Relaxed surfaces of Ba3In2O6 (R-3c)

Miller indices refer to the conventional cell with roughly a = 10.4 Å, c = 11.8 Å. A slab's termination, or an adsorbate's site, needn't be the most stable one. Unless it was free, the lattice is the bulk crystal's, which may come from another functional.

A (11-20) slab with CO added as an adsorbate (12 Ba, 1 C, 8 In and 25 O atoms), relaxed in r2SCAN with the first 22 atoms held:
46
Lattice="7.1721 0 0 -0.7481 9.8465 0 0 0 24.7732" pbc="T T F"
Ba 0.895 0.613 6.848
Ba 2.317 4.31 6.848
O 0.15 6.309 6.945
O 2.314 8.461 6.945
Ba 4.818 7.385 7.281
O 3.183 1.968 7.593
O 0.029 2.955 7.593
O 5.769 0.262 7.896
O 4.615 4.661 7.896
In 5.192 2.462 8.448
In 6.705 4.937 8.449
In 2.931 9.833 8.449
In 1.232 7.385 8.48
O 1.649 5.239 9.166
O 0.815 9.53 9.166
O 6.385 6.852 9.543
O 3.251 7.918 9.543
Ba 1.606 2.462 10.028
O 4.243 1.26 10.139
O 6.141 3.663 10.139
Ba 3.938 5.595 10.494
Ba 5.698 9.175 10.494
Ba 0.359 5.593 11.803
Ba 2.118 9.198 11.809
O 0.65 1.227 12.119
O 2.527 3.648 12.108
Ba 5.192 2.489 12.275
O 2.805 6.846 12.669
O -0.401 7.906 12.899
O 5.217 5.206 13.036
O 4.397 9.5 13.197
In 4.783 7.345 13.681
In 0.063 0.021 13.826
In 1.554 2.488 13.842
In 3.126 4.899 13.779
O 1.035 4.669 14.344
O 2.111 0.227 14.43
O 6.745 1.969 14.663
O 3.557 2.95 14.662
Ba 1.404 7.367 15.118
O 3.783 6.293 15.237
Ba 4.399 0.728 15.549
Ba 5.921 4.474 15.541
O 5.614 8.607 15.518
O 6.432 6.923 16.66
C 5.797 8.028 16.735

A (11-20) slab with CO added as an adsorbate (12 Ba, 1 C, 8 In and 25 O atoms), relaxed in r2SCAN with the first 22 atoms held:
46
Lattice="7.1721 0 0 -0.7481 9.8465 0 0 0 24.7732" pbc="T T F"
Ba 0.895 0.613 6.848
Ba 2.317 4.31 6.848
O 0.15 6.309 6.945
O 2.314 8.461 6.945
Ba 4.818 7.385 7.281
O 3.183 1.968 7.593
O 0.029 2.955 7.593
O 5.769 0.262 7.896
O 4.615 4.661 7.896
In 5.192 2.462 8.448
In 6.705 4.937 8.449
In 2.931 9.833 8.449
In 1.232 7.385 8.48
O 1.649 5.239 9.166
O 0.815 9.53 9.166
O 6.385 6.852 9.543
O 3.251 7.918 9.543
Ba 1.606 2.462 10.028
O 4.243 1.26 10.139
O 6.141 3.663 10.139
Ba 3.938 5.595 10.494
Ba 5.698 9.175 10.494
Ba 0.35 5.579 11.81
Ba 2.097 9.163 11.802
O 2.572 3.679 12.105
O 0.699 1.271 12.156
Ba 5.188 2.436 12.269
O -0.356 7.921 12.677
O 2.864 6.839 12.776
O 4.403 9.566 13.045
O 5.229 5.264 13.225
In 4.832 7.414 13.647
In 3.121 4.899 13.801
In -0.66 9.835 13.814
In 1.618 2.438 13.856
O 2.171 0.179 14.411
O 1.065 4.653 14.389
O 6.796 1.931 14.704
O 3.609 2.929 14.661
Ba 1.093 7.393 15.197
O 5.793 8.436 15.249
O 3.612 6.415 15.354
Ba 4.467 0.486 15.499
Ba 5.94 4.219 15.553
C 3.651 6.631 16.75
O 4.504 5.971 17.343

A (11-20) slab with CO added as an adsorbate (12 Ba, 1 C, 8 In and 25 O atoms), relaxed in r2SCAN with the first 22 atoms held:
46
Lattice="7.1721 0 0 -0.7481 9.8465 0 0 0 24.7732" pbc="T T F"
Ba 0.895 0.613 6.848
Ba 2.317 4.31 6.848
O 0.15 6.309 6.945
O 2.314 8.461 6.945
Ba 4.818 7.385 7.281
O 3.183 1.968 7.593
O 0.029 2.955 7.593
O 5.769 0.262 7.896
O 4.615 4.661 7.896
In 5.192 2.462 8.448
In 6.705 4.937 8.449
In 2.931 9.833 8.449
In 1.232 7.385 8.48
O 1.649 5.239 9.166
O 0.815 9.53 9.166
O 6.385 6.852 9.543
O 3.251 7.918 9.543
Ba 1.606 2.462 10.028
O 4.243 1.26 10.139
O 6.141 3.663 10.139
Ba 3.938 5.595 10.494
Ba 5.698 9.175 10.494
Ba 0.343 5.574 11.82
Ba 2.108 9.148 11.801
O 0.67 1.277 12.079
O 2.604 3.686 12.093
Ba 5.179 2.428 12.252
O -0.379 7.917 12.72
O 2.786 6.815 12.884
O 4.42 9.557 13.047
O 5.233 5.311 13.3
In 0.106 0.061 13.769
In 1.676 2.447 13.791
In 3.151 4.899 13.834
In 4.834 7.492 13.773
O 2.21 0.289 14.283
O 1.084 4.625 14.359
O 6.822 1.994 14.628
O 3.665 2.934 14.621
Ba 0.963 7.417 15.091
O 5.985 8.646 15.337
Ba 4.474 0.508 15.504
Ba 6.007 4.144 15.494
C 3.784 6.957 15.754
O 3.609 5.704 16.014
O 3.247 7.836 16.502

A (11-20) slab (12 Ba, 8 In and 24 O atoms), relaxed in r2SCAN with the first 22 atoms held:
44
Lattice="7.1721 0 0 -0.7481 9.8465 0 0 0 24.7732" pbc="T T F"
Ba 0.895 0.613 6.848
Ba 2.317 4.31 6.848
O 0.15 6.309 6.945
O 2.314 8.461 6.945
Ba 4.818 7.385 7.281
O 3.183 1.968 7.593
O 0.029 2.955 7.593
O 5.769 0.262 7.896
O 4.615 4.661 7.896
In 5.192 2.462 8.448
In 6.705 4.937 8.449
In 2.931 9.833 8.449
In 1.232 7.385 8.48
O 1.649 5.239 9.166
O 0.815 9.53 9.166
O 6.385 6.852 9.543
O 3.251 7.918 9.543
Ba 1.606 2.462 10.028
O 4.243 1.26 10.139
O 6.141 3.663 10.139
Ba 3.938 5.595 10.494
Ba 5.698 9.175 10.494
Ba 0.352 5.594 11.778
Ba 2.112 9.174 11.779
O 0.654 1.261 12.134
O 2.555 3.661 12.134
Ba 5.192 2.46 12.246
O 2.799 6.85 12.728
O -0.336 7.919 12.727
O 5.234 5.24 13.108
O 4.4 9.529 13.111
In 1.606 2.46 13.821
In 3.119 4.936 13.824
In 4.819 7.384 13.793
In -0.654 9.831 13.826
O 2.184 0.262 14.374
O 1.029 4.662 14.375
O 6.769 1.967 14.682
O 3.614 2.954 14.679
Ba 1.235 7.384 14.991
O 3.733 6.311 15.327
O 5.905 8.454 15.327
Ba 4.48 0.614 15.424
Ba 5.905 4.31 15.423
